Relaxed structures from a DFT study of the aqueous cleavage of the Si-O bond of Si(C3H7)(OH)2-OSiH3 (a cluster model of a low-k film or a silane's monolayer) by HF; 3 further explicit waters

They can include metastable forms and fragments. Learned potentials proposed many of the starting structures.

The reactants' complex (3 C, 1 F, 19 H, 6 O and 2 Si atoms, singlet), relaxed in B3LYP-D4 in a continuum of water:
31
pbc="F F F"
C -2.299 -2.247 1.708
C -1.059 -1.921 2.541
C -0.572 -0.464 2.412
Si -0.062 0.089 0.72
O 0.964 1.385 0.773
O -1.387 0.477 -0.174
O 0.805 -1.102 -0.002
Si 0.957 -2.229 -1.183
F -0.867 2.114 -2.284
O 1.149 1.292 -3.18
O 0.023 3.7 -0.214
O 2.861 1.178 -1.207
H -2.1 -2.159 0.627
H -2.644 -3.277 1.895
H -3.13 -1.564 1.947
H -0.239 -2.604 2.257
H -1.272 -2.131 3.603
H -1.35 0.232 2.775
H 0.301 -0.307 3.07
H 0.602 2.277 0.518
H -1.264 1.024 -0.98
H 0.182 -3.443 -0.83
H 0.461 -1.695 -2.476
H 2.39 -2.581 -1.313
H 0.078 1.718 -2.716
H 1.019 0.384 -3.502
H 1.837 1.239 -2.438
H -0.381 3.291 -1.009
H -0.716 4.105 0.266
H 2.272 1.267 -0.418
H 3.441 1.954 -1.188

The products' complex (3 C, 1 F, 19 H, 6 O and 2 Si atoms, singlet), relaxed in B3LYP-D4 in a continuum of water:
31
pbc="F F F"
C -0.323 3.98 0.858
C -0.701 2.52 1.107
C 0.518 1.634 1.425
Si 0.143 -0.148 1.685
O -0.756 -0.726 0.44
O 1.493 -1.018 1.94
O -0.519 -0.048 -2.151
Si 0.408 1.218 -2.686
F -0.79 -0.302 3.015
O -0.428 -2.743 -2.78
O 1.372 -3.638 1.424
O -0.845 -3.314 -0.17
H -1.211 4.593 0.633
H 0.372 4.065 0.006
H 0.176 4.416 1.74
H -1.427 2.462 1.937
H -1.225 2.123 0.221
H 1.258 1.701 0.608
H 1.036 2.009 2.327
H -0.856 -1.71 0.294
H 1.48 -2.007 1.799
H -0.242 2.519 -2.39
H 0.537 1.043 -4.15
H 1.749 1.2 -2.05
H -0.403 -1.763 -2.67
H 1.152 -4.174 2.201
H 0.459 -2.985 -3.088
H -0.621 -0.203 -1.175
H 0.566 -3.663 0.854
H -1.666 -3.817 -0.055
H -0.705 -3.223 -1.151

An intermediate (3 C, 1 F, 19 H, 6 O and 2 Si atoms, singlet), relaxed in B3LYP-D4 in a continuum of water:
31
pbc="F F F"
C -2.374 -0.639 1.852
C -1.126 -1.162 1.137
C -1.089 -0.844 -0.368
Si -0.945 0.963 -0.888
O -0.011 1.291 -2.276
O -1.642 2.247 -0.046
O 0.552 1.224 0.119
Si 0.792 2.279 1.361
F -2.378 0.889 -1.92
O 2.247 -0.051 -2.868
O 2.471 -0.319 -0.333
O 1.964 -2.739 0.485
H -2.428 0.461 1.813
H -3.292 -1.032 1.383
H -2.386 -0.937 2.913
H -0.226 -0.757 1.629
H -1.078 -2.258 1.274
H -1.97 -1.294 -0.854
H -0.211 -1.343 -0.816
H -0.561 1.302 -3.073
H -2.543 2.452 -0.332
H 0.74 3.698 0.93
H -0.158 2.075 2.482
H 2.162 2.009 1.873
H 1.653 0.306 -0.103
H 2.011 -0.858 -3.35
H 1.392 0.444 -2.738
H 2.267 -1.257 -0.007
H 2.489 -0.327 -1.357
H 2.588 -3.045 1.164
H 1.092 -2.775 0.913

An intermediate (3 C, 1 F, 19 H, 6 O and 2 Si atoms, singlet), relaxed in B3LYP-D4 in a continuum of water:
31
pbc="F F F"
C 1.506 1.842 3.202
C 0.632 1.88 1.947
C 1.338 1.31 0.704
Si 0.291 1.305 -0.84
O 0.705 0.237 -2.068
O -1.238 1.975 -0.841
O -0.724 -0.258 -0.093
Si -2.388 -0.41 0.077
F 1.006 2.647 -1.611
O -0.141 -3.905 -1.466
O 0.642 -2.317 0.562
O -0.727 -1.832 -3.132
H 0.979 2.259 4.076
H 2.432 2.424 3.058
H 1.8 0.808 3.446
H 0.319 2.92 1.75
H -0.299 1.317 2.134
H 1.665 0.276 0.913
H 2.255 1.89 0.505
H 1.247 0.637 -2.765
H -1.3 2.856 -1.238
H -2.593 -1.786 0.589
H -2.907 0.564 1.059
H -3.064 -0.266 -1.229
H -0.257 -1.059 -2.733
H -0.956 -4.374 -1.231
H 0.416 -2.97 -0.156
H 1.592 -2.145 0.474
H -0.149 -1.065 0.176
H -1.659 -1.572 -3.173
H -0.424 -3.191 -2.094
